Relaxed structures from a DFT study of these cases:
- a regular Si-Si bond with added F near the interface of SiO2 on Si(001) (model 3)
- a regular Si-Si bond near the interface of SiO2 on Si(001) (model 3)

They can include metastable forms and reference structures, such as a clean host or a free molecule. Learned potentials proposed many of the starting structures, and made any amorphous part.

A periodic cell (FH6O69Si133, charge +1), relaxed in r2SCAN:
209
Lattice="10.8886 0 0 0 10.8886 0 0.5359 0.1607 30.0152" pbc="T T T"
O 2.841 8.168 0.137
O 8.348 2.681 0.228
Si 4.417 4.089 0.607
Si 1.683 7.078 0.578
Si 3.962 9.292 0.596
Si 1.305 1.264 0.691
Si 7.274 1.538 0.742
Si 7.479 7.351 0.74
Si 9.164 9.073 0.717
Si 9.464 3.751 0.806
Si 2.841 5.389 1.829
Si 2.865 0.017 1.933
Si 8.351 5.493 1.939
Si 0.119 8.185 1.941
Si 5.606 8.184 1.915
Si 5.699 2.745 2.021
Si 8.326 10.82 2.068
Si 0.074 2.601 2.157
Si 4.253 6.736 3.234
Si 4.249 1.37 3.303
Si 1.514 4.068 3.308
Si 9.746 6.763 3.346
Si 1.502 9.543 3.303
Si 7.015 4.125 3.361
Si 6.867 9.542 3.38
Si 9.661 1.237 3.49
Si 2.886 8.129 4.607
Si 2.881 2.72 4.68
Si 8.322 2.707 4.732
Si 0.188 5.413 4.721
Si 5.584 5.42 4.677
Si 8.309 8.14 4.652
Si 5.556 10.91 4.732
Si 0.204 10.827 4.766
Si 1.558 6.793 6.042
Si 6.97 6.76 6.022
Si 4.199 9.507 6.034
Si 9.706 9.457 6.041
Si 1.527 1.354 6.079
Si 6.932 1.368 6.083
Si 9.707 4.043 6.076
Si 4.239 4.075 6.063
Si 5.601 2.74 7.448
Si 2.889 5.443 7.441
Si 8.326 5.404 7.407
Si 0.174 8.119 7.414
Si 5.559 8.098 7.354
Si 2.849 10.852 7.432
Si 8.386 10.895 7.357
Si 0.156 2.693 7.461
Si 7.237 9.227 8.498
Si 9.658 1.349 8.84
Si 4.16 1.415 8.75
Si 1.527 4.063 8.802
Si 6.955 4.098 8.813
Si 9.765 6.691 8.756
Si 4.231 6.814 8.834
Si 1.472 9.518 8.799
F 6.414 10.161 9.738
Si 8.416 8.022 10.103
Si 2.861 2.739 10.206
Si 8.279 2.738 10.2
Si 5.597 5.45 10.181
Si 11.069 5.381 10.179
Si 2.835 8.195 10.179
Si 11.022 10.874 10.184
Si 5.237 0.357 10.483
Si 1.487 1.366 11.547
Si 1.491 6.79 11.532
Si 6.95 6.828 11.525
Si 9.601 9.511 11.48
Si 4.232 4.119 11.567
Si 9.661 4.096 11.567
Si 4.068 9.604 11.64
Si 6.851 1.538 11.676
Si 10.931 8.107 12.838
Si 5.577 8.256 12.825
Si 8.17 10.853 12.812
Si 11.033 2.722 12.893
Si 2.888 5.478 12.917
Si 8.299 5.476 12.94
Si 2.76 0.07 13.049
Si 5.527 2.872 13.093
Si 9.562 1.318 14.083
Si 4.275 6.916 14.218
Si 1.367 9.437 14.187
Si 1.547 4.074 14.255
Si 9.645 6.812 14.348
Si 6.869 9.547 14.285
Si 4.173 1.441 14.432
Si 6.959 4.221 14.418
Si 10.839 10.772 15.432
Si 2.801 8.191 15.537
Si 8.359 2.692 15.56
Si 11.08 5.409 15.614
Si 5.746 5.812 15.703
Si 8.257 8.223 15.665
Si 5.556 10.922 15.704
Si 3.029 3.005 15.802
O 1.037 0.931 16.078
Si 10.094 3.662 16.811
Si 4.196 4.666 16.91
Si 1.768 6.589 16.912
Si 3.978 9.648 16.915
Si 7.233 1.174 16.957
Si 9.375 9.79 16.96
Si 0.802 2.019 17.26
O 2.317 2.619 17.282
Si 6.909 7.171 17.287
O 2.982 5.634 17.46
O 8.303 10.927 17.475
H 3.059 10.584 17.621
O 6.707 2.025 18.24
O 4.988 4.047 18.185
H 9.68 4.041 18.173
O 1.048 7.263 18.202
O 9.947 9.018 18.285
Si 5.366 8.563 18.41
O 11.173 1.186 18.543
Si 6.285 3.433 18.918
O 7.535 4.475 18.911
O 9.551 6.446 18.955
Si 10.595 7.696 18.984
Si 7.975 6.036 19.15
O 5.97 9.848 19.253
O 4.77 7.525 19.539
Si 10.91 1.221 20.14
O 5.833 3.14 20.421
O 9.321 1.161 20.5
O 11.032 8.119 20.478
O 0.665 2.598 20.651
O 7.713 6.329 20.735
Si 5.646 10.408 20.75
O 4.664 0.796 20.785
O 0.7 10.766 20.755
O 3.247 2.956 21.034
Si 4.559 7.665 21.15
Si 4.71 2.344 21.265
O 1.581 4.961 21.394
Si 10.939 9.434 21.423
O 7.039 10.88 21.389
O 3.032 7.257 21.481
Si 8.597 0.248 21.642
Si 1.765 3.341 21.566
O 4.917 9.198 21.554
O 9.361 9.71 21.681
O 5.512 6.673 21.987
Si 7.007 6.101 22.185
Si 2.33 6.061 22.316
O 6.991 4.541 22.64
O 5.21 2.514 22.797
O 0.81 9.162 22.811
O 8.752 0.987 23.061
O 1.48 2.822 23.065
O 3.478 5.23 23.1
O 1.356 6.679 23.438
O 7.713 6.953 23.367
Si 6.213 3.494 23.617
H 1.945 3.217 23.81
Si 0.678 8.044 23.969
O 10.029 7.724 24.247
Si 8.093 1.2 24.512
O 7.212 2.559 24.475
Si 3.92 5.109 24.64
O 5.35 4.372 24.67
Si 8.595 7.198 24.7
O 7.191 10.783 24.9
O 2.755 4.178 25.293
O 4.027 6.563 25.325
O 1.358 8.579 25.315
O 9.316 1.405 25.549
O 8.737 5.791 25.511
O 7.972 8.345 25.668
O 5.451 8.804 25.703
H 2.836 10.575 25.826
Si 6.896 9.533 25.899
O 0.767 2.661 26.149
Si 4.551 7.644 26.411
Si 2.163 9.423 26.433
Si 10.167 2.215 26.648
Si 2.046 3.539 26.594
O 9.375 3.593 26.993
Si 8.983 5.17 26.984
O 3.273 8.398 27.065
O 3.131 2.59 27.322
O 5.305 4.126 27.41
O 6.95 10.158 27.402
O 5.411 6.811 27.517
O 1.648 4.761 27.567
O 1.133 9.963 27.564
O 5.392 1.422 27.725
O 10.195 6.012 27.692
O 7.617 5.342 27.826
O 10.373 1.183 27.892
Si 4.582 2.792 27.995
Si 6.032 5.424 28.081
Si 6.174 0.204 28.464
Si 0.598 5.506 28.534
Si 11.04 10.752 28.57
O 9.931 9.714 29.16
O 1.399 6.704 29.271
H 7.724 7.274 29.324
O 5.124 10.16 29.276
O 7.238 0.893 29.463
O 4.425 3.082 29.588
O 10.945 4.423 29.6
H 2.349 2.352 29.694
O 5.772 5.338 29.692
O 0.948 0.306 29.909

A periodic cell (FH6O69Si133, net moment 1 μB), relaxed in r2SCAN:
209
Lattice="10.8886 0 0 0 10.8886 0 0.5359 0.1607 30.0152" pbc="T T T"
O 2.83 8.18 0.126
O 8.34 2.69 0.219
Si 4.409 4.096 0.618
Si 1.675 7.09 0.584
Si 3.954 9.3 0.599
Si 1.302 1.277 0.7
Si 7.268 1.548 0.746
Si 7.469 7.366 0.747
Si 9.155 9.085 0.724
Si 9.452 3.761 0.81
Si 2.831 5.401 1.834
Si 2.863 0.026 1.935
Si 8.342 5.505 1.942
Si 0.108 8.195 1.946
Si 5.594 8.196 1.922
Si 5.692 2.749 2.025
Si 8.317 10.832 2.076
Si 0.062 2.61 2.16
Si 4.244 6.744 3.239
Si 4.245 1.376 3.311
Si 1.504 4.077 3.312
Si 1.499 9.55 3.301
Si 7.011 4.13 3.357
Si 9.733 6.775 3.354
Si 6.859 9.552 3.387
Si 9.653 1.247 3.498
Si 2.876 8.137 4.608
Si 5.549 0.028 4.745
Si 2.873 2.728 4.682
Si 8.313 2.721 4.734
Si 0.177 5.422 4.727
Si 5.584 5.425 4.673
Si 8.297 8.153 4.662
Si 0.199 10.827 4.763
Si 6.953 6.776 6.03
Si 4.182 9.51 6.042
Si 9.69 9.475 6.049
Si 1.519 1.36 6.079
Si 6.927 1.388 6.089
Si 4.233 4.084 6.062
Si 9.693 4.055 6.087
Si 1.546 6.806 6.051
Si 8.37 10.911 7.35
Si 5.589 2.75 7.449
Si 2.882 5.45 7.439
Si 8.315 5.426 7.414
Si 0.153 8.13 7.42
Si 5.545 8.11 7.35
Si 2.842 10.864 7.435
Si 0.147 2.699 7.46
Si 7.308 9.152 8.416
Si 4.168 1.41 8.759
Si 9.647 1.352 8.83
Si 1.528 4.061 8.797
Si 6.953 4.101 8.811
Si 9.749 6.705 8.775
Si 4.226 6.822 8.825
Si 1.469 9.518 8.798
F 6.444 10.161 9.718
Si 8.404 8.027 10.129
Si 2.866 2.733 10.198
Si 8.277 2.736 10.198
Si 0.182 5.38 10.175
Si 5.598 5.456 10.18
Si 2.836 8.195 10.178
Si 11.012 10.871 10.181
Si 5.284 0.315 10.452
Si 1.491 1.359 11.538
Si 1.496 6.785 11.53
Si 6.957 6.821 11.54
Si 9.605 9.501 11.493
Si 4.237 4.113 11.561
Si 9.665 4.089 11.563
Si 4.083 9.597 11.629
Si 6.857 1.527 11.67
Si 10.942 8.104 12.838
Si 5.576 8.247 12.826
Si 8.179 10.851 12.813
Si 11.038 2.716 12.886
Si 2.893 5.473 12.912
Si 8.3 5.46 12.94
Si 2.77 10.95 13.035
Si 5.532 2.862 13.084
Si 9.573 1.311 14.084
Si 1.553 4.067 14.249
Si 4.279 6.907 14.219
Si 1.383 9.428 14.186
Si 9.652 6.801 14.34
Si 6.873 9.541 14.28
Si 4.178 1.432 14.422
Si 6.966 4.204 14.418
Si 10.849 10.761 15.428
Si 2.809 8.182 15.543
Si 8.367 2.679 15.563
Si 11.088 5.402 15.61
Si 5.753 5.798 15.7
Si 8.263 8.213 15.657
Si 5.563 10.917 15.7
Si 3.035 2.996 15.793
O 1.047 0.91 16.093
Si 10.101 3.655 16.809
Si 4.202 4.654 16.904
Si 1.777 6.577 16.912
Si 3.988 9.642 16.914
Si 7.244 1.161 16.956
Si 9.381 9.777 16.951
Si 0.811 2.015 17.256
O 2.325 2.614 17.28
Si 6.914 7.162 17.28
O 2.99 5.622 17.465
O 8.309 10.91 17.482
H 3.075 10.572 17.636
O 6.72 2.01 18.248
O 4.991 4.029 18.183
H 9.697 4.03 18.175
O 1.057 7.242 18.213
O 9.958 9.007 18.281
Si 5.376 8.557 18.404
O 11.185 1.193 18.552
Si 6.291 3.421 18.912
O 7.539 4.466 18.917
O 9.554 6.436 18.962
Si 10.601 7.684 18.978
Si 7.975 6.03 19.142
O 5.982 9.836 19.262
O 4.773 7.523 19.541
Si 10.911 1.218 20.142
O 5.837 3.133 20.419
O 9.321 1.156 20.5
O 11.031 8.111 20.478
O 0.66 2.59 20.676
O 7.711 6.326 20.731
Si 5.649 10.402 20.75
O 4.664 0.79 20.786
O 0.697 10.76 20.759
O 3.248 2.949 21.034
Si 4.56 7.663 21.147
Si 4.713 2.339 21.26
O 1.583 4.956 21.399
Si 10.935 9.426 21.418
O 7.037 10.88 21.399
O 3.033 7.255 21.483
Si 8.596 0.244 21.641
Si 1.769 3.336 21.574
O 4.916 9.195 21.559
O 9.356 9.704 21.679
O 5.511 6.671 21.989
Si 7.007 6.101 22.18
Si 2.331 6.059 22.316
O 6.989 4.541 22.639
O 5.209 2.512 22.794
O 0.803 9.157 22.81
O 8.759 0.983 23.06
O 1.497 2.824 23.078
O 3.479 5.23 23.102
O 1.355 6.677 23.438
O 7.712 6.953 23.363
Si 6.211 3.493 23.613
H 1.958 3.23 23.82
Si 0.675 8.041 23.969
O 10.027 7.717 24.249
Si 8.097 1.201 24.509
O 7.214 2.558 24.467
Si 3.921 5.111 24.643
O 5.348 4.367 24.669
Si 8.589 7.197 24.7
O 7.193 10.785 24.897
O 2.752 4.189 25.296
O 4.034 6.568 25.32
O 1.357 8.579 25.313
O 9.32 1.41 25.544
O 8.725 5.792 25.51
O 7.969 8.349 25.663
O 5.45 8.81 25.702
H 2.833 10.573 25.823
Si 6.895 9.539 25.902
O 0.765 2.672 26.15
Si 4.552 7.648 26.412
Si 2.158 9.423 26.434
Si 10.167 2.22 26.649
Si 2.045 3.548 26.601
O 9.367 3.595 26.985
Si 8.98 5.173 26.986
O 3.27 8.397 27.06
O 3.133 2.596 27.317
O 5.306 4.132 27.408
O 6.949 10.167 27.399
O 5.413 6.814 27.513
O 1.648 4.768 27.572
O 1.125 9.966 27.557
O 5.389 1.427 27.724
O 10.198 6.017 27.677
O 7.616 5.346 27.829
O 10.373 1.186 27.887
Si 4.582 2.799 28
Si 6.031 5.427 28.089
Si 6.171 0.21 28.47
Si 0.593 5.515 28.539
Si 11.039 10.757 28.575
O 9.929 9.724 29.161
O 1.392 6.715 29.268
H 7.712 7.293 29.329
O 5.12 10.161 29.27
O 7.238 0.901 29.459
O 4.421 3.093 29.586
O 10.928 4.431 29.593
H 2.343 2.367 29.702
O 5.766 5.344 29.693
O 0.958 0.317 29.899

A periodic cell (FH6O69Si133, charge +1), relaxed in HSE06:
209
Lattice="10.8886 0 0 0 10.8886 0 0.5359 0.1607 30.0152" pbc="T T T"
O 2.849 8.161 0.169
O 8.345 2.682 0.263
Si 4.424 4.096 0.619
Si 1.692 7.071 0.604
Si 3.967 9.285 0.623
Si 1.311 1.254 0.708
Si 9.176 9.077 0.742
Si 7.274 1.536 0.764
Si 9.462 3.748 0.835
Si 7.491 7.351 0.778
Si 2.853 5.391 1.852
Si 5.611 8.181 1.94
Si 5.695 2.741 2.035
Si 8.354 5.489 1.971
Si 0.124 8.178 1.961
Si 2.861 10.893 1.956
Si 8.329 10.818 2.088
Si 0.078 2.593 2.172
Si 4.247 1.365 3.317
Si 1.52 4.063 3.319
Si 4.259 6.735 3.256
Si 1.503 9.534 3.325
Si 7.012 4.119 3.377
Si 9.751 6.759 3.365
Si 6.871 9.54 3.397
Si 9.664 1.234 3.507
Si 2.889 8.124 4.624
Si 2.882 2.715 4.691
Si 8.322 2.703 4.744
Si 0.194 5.407 4.732
Si 5.586 5.414 4.691
Si 8.312 8.137 4.663
Si 5.557 10.908 4.743
Si 0.206 10.822 4.778
Si 6.973 6.754 6.027
Si 4.201 9.505 6.043
Si 9.707 9.453 6.047
Si 1.528 1.351 6.087
Si 6.932 1.365 6.091
Si 9.709 4.04 6.082
Si 4.238 4.071 6.073
Si 1.56 6.787 6.052
Si 2.89 5.438 7.447
Si 8.328 5.401 7.41
Si 0.174 8.115 7.416
Si 5.56 8.09 7.352
Si 2.85 10.85 7.437
Si 8.39 10.893 7.356
Si 0.155 2.69 7.464
Si 5.601 2.737 7.452
Si 7.237 9.224 8.493
Si 9.657 1.347 8.839
Si 4.153 1.42 8.751
Si 1.522 4.064 8.802
Si 6.955 4.095 8.811
Si 9.762 6.692 8.756
Si 4.231 6.811 8.833
Si 1.471 9.514 8.797
F 6.393 10.167 9.708
Si 8.413 8.022 10.1
Si 2.855 2.741 10.2
Si 8.278 2.734 10.195
Si 5.598 5.447 10.175
Si 11.066 5.382 10.174
Si 2.833 8.191 10.174
Si 11.021 10.871 10.177
Si 5.232 0.357 10.479
Si 1.487 1.362 11.534
Si 1.489 6.788 11.526
Si 6.948 6.826 11.515
Si 9.602 9.509 11.472
Si 4.231 4.115 11.555
Si 9.657 4.095 11.555
Si 4.064 9.601 11.631
Si 6.853 1.533 11.67
Si 10.93 8.108 12.828
Si 5.573 8.252 12.81
Si 8.171 10.847 12.801
Si 11.031 2.721 12.872
Si 2.89 5.475 12.902
Si 8.295 5.473 12.923
Si 2.758 10.957 13.035
Si 5.522 2.868 13.079
Si 9.565 1.318 14.061
Si 1.543 4.07 14.23
Si 4.272 6.914 14.203
Si 1.367 9.44 14.176
Si 9.637 6.811 14.328
Si 6.862 9.542 14.267
Si 4.167 1.436 14.415
Si 6.953 4.222 14.396
Si 10.831 10.772 15.414
Si 8.355 2.69 15.526
Si 2.801 8.189 15.521
Si 11.079 5.408 15.578
Si 8.238 8.21 15.647
Si 5.742 5.81 15.685
Si 5.553 10.918 15.682
Si 3.015 3.001 15.779
O 1.019 0.915 16.091
Si 10.086 3.667 16.769
Si 7.231 1.176 16.925
Si 4.187 4.66 16.882
Si 1.762 6.582 16.884
Si 3.982 9.643 16.898
Si 9.358 9.781 16.924
Si 0.788 2.029 17.246
O 2.302 2.623 17.254
Si 6.899 7.163 17.28
O 2.975 5.629 17.426
O 8.295 10.925 17.435
H 3.063 10.58 17.598
O 4.988 4.044 18.15
H 9.659 4.066 18.12
O 6.709 2.035 18.201
O 1.031 7.248 18.168
O 9.94 9.007 18.238
Si 5.362 8.563 18.405
O 11.155 1.236 18.55
Si 6.279 3.432 18.891
O 7.527 4.475 18.899
O 9.541 6.45 18.947
Si 10.588 7.696 18.952
Si 7.971 6.03 19.145
O 5.96 9.848 19.244
O 4.772 7.531 19.539
Si 10.902 1.246 20.145
O 5.816 3.133 20.387
O 11.035 8.141 20.435
O 9.318 1.184 20.516
O 0.659 2.612 20.674
O 7.716 6.313 20.73
Si 5.643 10.411 20.738
O 0.691 10.781 20.735
O 4.658 0.795 20.773
O 3.242 2.954 21.037
Si 4.568 7.672 21.149
Si 4.705 2.342 21.247
O 1.588 4.965 21.415
Si 10.932 9.445 21.388
O 7.036 10.885 21.37
O 3.048 7.253 21.483
O 4.917 9.206 21.547
Si 8.591 0.248 21.634
Si 1.768 3.347 21.58
O 9.353 9.712 21.639
O 5.534 6.697 21.989
Si 7.019 6.104 22.186
Si 2.337 6.072 22.326
O 6.975 4.548 22.643
O 5.216 2.51 22.771
O 0.791 9.17 22.779
O 8.745 0.949 23.069
O 1.492 2.825 23.077
O 3.478 5.246 23.119
O 1.358 6.706 23.432
O 7.746 6.939 23.364
Si 6.205 3.487 23.606
H 1.941 3.231 23.823
Si 0.681 8.072 23.955
O 10.04 7.747 24.267
Si 8.09 1.197 24.514
O 7.211 2.552 24.45
O 5.332 4.337 24.67
Si 3.92 5.104 24.654
Si 8.609 7.207 24.705
O 7.186 10.793 24.931
O 2.743 4.194 25.31
O 4.055 6.551 25.339
O 1.379 8.633 25.278
O 9.316 1.425 25.54
O 8.761 5.811 25.527
O 7.966 8.353 25.66
O 5.452 8.803 25.732
Si 6.893 9.537 25.918
H 2.861 10.596 25.872
O 0.772 2.66 26.169
Si 4.552 7.638 26.427
Si 2.168 9.432 26.435
Si 10.167 2.216 26.649
Si 2.048 3.541 26.61
O 9.381 3.598 26.995
Si 8.994 5.176 26.995
O 3.26 8.383 27.057
O 3.145 2.601 27.328
O 5.33 4.12 27.427
O 6.943 10.157 27.422
O 5.404 6.804 27.539
O 1.644 4.746 27.597
O 1.12 9.95 27.56
O 10.204 6.006 27.715
O 5.389 1.42 27.763
O 7.625 5.356 27.828
O 10.363 1.168 27.879
Si 4.589 2.798 28.012
Si 6.043 5.423 28.095
Si 6.176 0.202 28.491
Si 0.601 5.497 28.562
Si 11.04 10.749 28.57
O 9.944 9.716 29.187
O 1.411 6.685 29.302
O 5.135 10.159 29.312
H 7.741 7.264 29.364
O 7.24 0.891 29.487
O 4.417 3.104 29.597
O 10.939 4.428 29.632
H 2.39 2.348 29.738
O 5.789 5.335 29.704
O 0.96 0.321 29.892

A periodic cell (FH6O69Si133, charge -1), relaxed in HSE06:
209
Lattice="10.8886 0 0 0 10.8886 0 0.5359 0.1607 30.0152" pbc="T T T"
O 2.822 8.18 0.165
O 8.321 2.7 0.259
Si 4.408 4.113 0.648
Si 1.67 7.091 0.627
Si 3.939 9.303 0.643
Si 1.294 1.277 0.726
Si 7.252 1.559 0.788
Si 9.435 3.767 0.847
Si 7.466 7.379 0.792
Si 9.155 9.1 0.762
Si 2.833 5.411 1.872
Si 2.83 0.02 1.975
Si 8.329 5.512 1.978
Si 0.099 8.197 1.983
Si 5.585 8.205 1.959
Si 5.675 2.765 2.065
Si 8.309 10.844 2.105
Si 0.054 2.614 2.182
Si 4.217 1.381 3.331
Si 1.496 4.082 3.337
Si 4.231 6.762 3.282
Si 6.986 4.163 3.402
Si 9.722 6.773 3.383
Si 1.464 9.56 3.355
Si 6.85 9.567 3.413
Si 9.639 1.266 3.527
Si 2.856 8.149 4.647
Si 2.853 2.728 4.709
Si 5.565 5.462 4.732
Si 8.285 8.154 4.678
Si 5.527 0.041 4.754
Si 8.303 2.748 4.756
Si 0.165 5.421 4.753
Si 0.163 10.849 4.816
Si 1.486 1.389 6.117
Si 6.91 1.401 6.076
Si 4.213 4.089 6.085
Si 9.701 4.052 6.123
Si 1.522 6.81 6.076
Si 6.933 6.825 6.079
Si 4.184 9.514 6.061
Si 9.642 9.484 6.076
Si 8.312 5.449 7.413
Si 0.136 8.154 7.437
Si 5.556 8.176 7.437
Si 2.852 10.892 7.427
Si 8.278 10.887 7.363
Si 10.964 2.646 7.532
Si 5.578 2.749 7.458
Si 2.854 5.443 7.457
Si 4.203 1.377 8.782
Si 1.484 4.056 8.787
Si 6.943 4.133 8.803
Si 4.214 6.813 8.815
Si 9.674 6.784 8.791
Si 1.51 9.521 8.79
Si 6.916 9.554 8.775
Si 9.536 1.248 8.943
F 8.414 0.161 10.039
Si 11.046 5.434 10.144
Si 8.3 8.156 10.107
Si 5.551 10.941 10.145
Si 2.881 2.745 10.157
Si 8.282 2.819 10.202
Si 5.593 5.471 10.17
Si 2.855 8.183 10.169
Si 0.21 10.867 10.184
Si 1.554 1.364 11.516
Si 4.251 4.097 11.529
Si 9.687 4.132 11.546
Si 1.507 6.782 11.512
Si 6.974 6.824 11.518
Si 9.652 9.497 11.489
Si 4.195 9.603 11.509
Si 6.88 1.431 11.551
Si 11.062 2.715 12.835
Si 10.96 8.081 12.83
Si 5.59 8.237 12.797
Si 8.222 10.849 12.81
Si 2.914 5.459 12.875
Si 8.325 5.474 12.922
Si 5.55 2.78 12.989
Si 2.864 10.93 12.952
Si 9.608 1.324 14.059
Si 1.434 9.439 14.116
Si 1.564 4.059 14.204
Si 4.287 6.906 14.184
Si 6.892 9.535 14.25
Si 6.964 4.17 14.327
Si 9.666 6.798 14.335
Si 4.2 1.417 14.388
Si 10.887 10.758 15.372
Si 8.378 2.687 15.507
Si 2.822 8.183 15.508
Si 11.107 5.39 15.571
Si 5.763 5.769 15.635
Si 8.252 8.194 15.637
Si 3.035 2.979 15.746
Si 5.586 10.908 15.67
O 1.062 0.858 16.134
Si 10.107 3.652 16.757
Si 4.213 4.637 16.842
Si 7.273 1.161 16.903
Si 1.793 6.564 16.867
Si 4.011 9.634 16.882
Si 9.395 9.762 16.879
Si 0.813 2.018 17.23
O 2.322 2.622 17.238
Si 6.906 7.132 17.249
O 3.015 5.617 17.412
O 8.354 10.922 17.419
H 3.105 10.555 17.622
O 5.018 4.018 18.119
H 9.709 4.042 18.123
O 6.757 2.009 18.205
O 1.064 7.205 18.178
O 9.992 9.001 18.208
Si 5.379 8.538 18.377
O 11.19 1.264 18.57
Si 6.306 3.412 18.862
O 7.551 4.46 18.91
Si 10.614 7.684 18.924
O 9.551 6.451 18.95
Si 7.978 6.026 19.12
O 5.99 9.812 19.245
O 4.773 7.524 19.533
Si 10.907 1.248 20.147
O 5.825 3.124 20.364
O 11.047 8.134 20.419
O 9.32 1.179 20.517
O 0.647 2.602 20.731
O 7.719 6.314 20.718
Si 5.651 10.397 20.716
O 0.689 10.78 20.742
O 4.666 0.785 20.752
O 3.244 2.942 21.023
Si 4.571 7.671 21.134
Si 4.714 2.335 21.216
O 1.597 4.956 21.43
Si 10.929 9.434 21.367
O 7.033 10.882 21.373
O 3.051 7.253 21.487
O 4.913 9.206 21.542
Si 8.591 0.236 21.623
Si 1.783 3.338 21.594
O 9.348 9.697 21.62
O 5.534 6.702 21.986
Si 7.022 6.11 22.166
Si 2.34 6.074 22.329
O 6.972 4.555 22.636
O 5.217 2.511 22.747
O 0.776 9.163 22.77
O 8.751 0.923 23.068
O 1.544 2.824 23.102
O 3.481 5.254 23.129
O 1.354 6.706 23.432
O 7.746 6.943 23.356
Si 6.2 3.486 23.586
H 1.988 3.25 23.84
Si 0.673 8.073 23.95
O 10.035 7.746 24.276
O 7.213 2.55 24.422
Si 8.092 1.197 24.505
O 5.328 4.323 24.663
Si 3.925 5.107 24.662
Si 8.596 7.214 24.704
O 7.182 10.803 24.941
O 2.74 4.212 25.322
O 4.072 6.555 25.341
O 1.377 8.643 25.266
O 9.319 1.443 25.524
O 8.74 5.82 25.529
O 7.953 8.365 25.654
O 5.442 8.817 25.744
Si 6.884 9.551 25.934
H 2.852 10.598 25.885
O 0.764 2.682 26.175
Si 4.548 7.645 26.439
Si 2.151 9.436 26.441
Si 10.159 2.229 26.65
Si 2.039 3.562 26.626
O 9.364 3.608 26.984
Si 8.982 5.188 27
O 3.242 8.38 27.052
O 3.136 2.619 27.334
O 5.319 4.136 27.43
O 6.928 10.176 27.433
O 5.399 6.816 27.547
O 1.093 9.952 27.549
O 1.632 4.769 27.604
O 10.198 6.019 27.702
O 5.372 1.433 27.765
O 7.613 5.365 27.829
O 10.348 1.171 27.865
Si 4.58 2.814 28.029
Si 6.033 5.433 28.115
Si 6.155 0.218 28.513
Si 0.584 5.514 28.578
Si 11.025 10.759 28.578
O 9.93 9.733 29.194
O 1.389 6.702 29.313
O 5.108 10.171 29.315
H 7.717 7.301 29.374
O 7.215 0.917 29.497
O 4.408 3.126 29.605
O 10.901 4.436 29.62
O 5.778 5.344 29.714
H 2.378 2.372 29.757
O 0.964 0.349 29.87
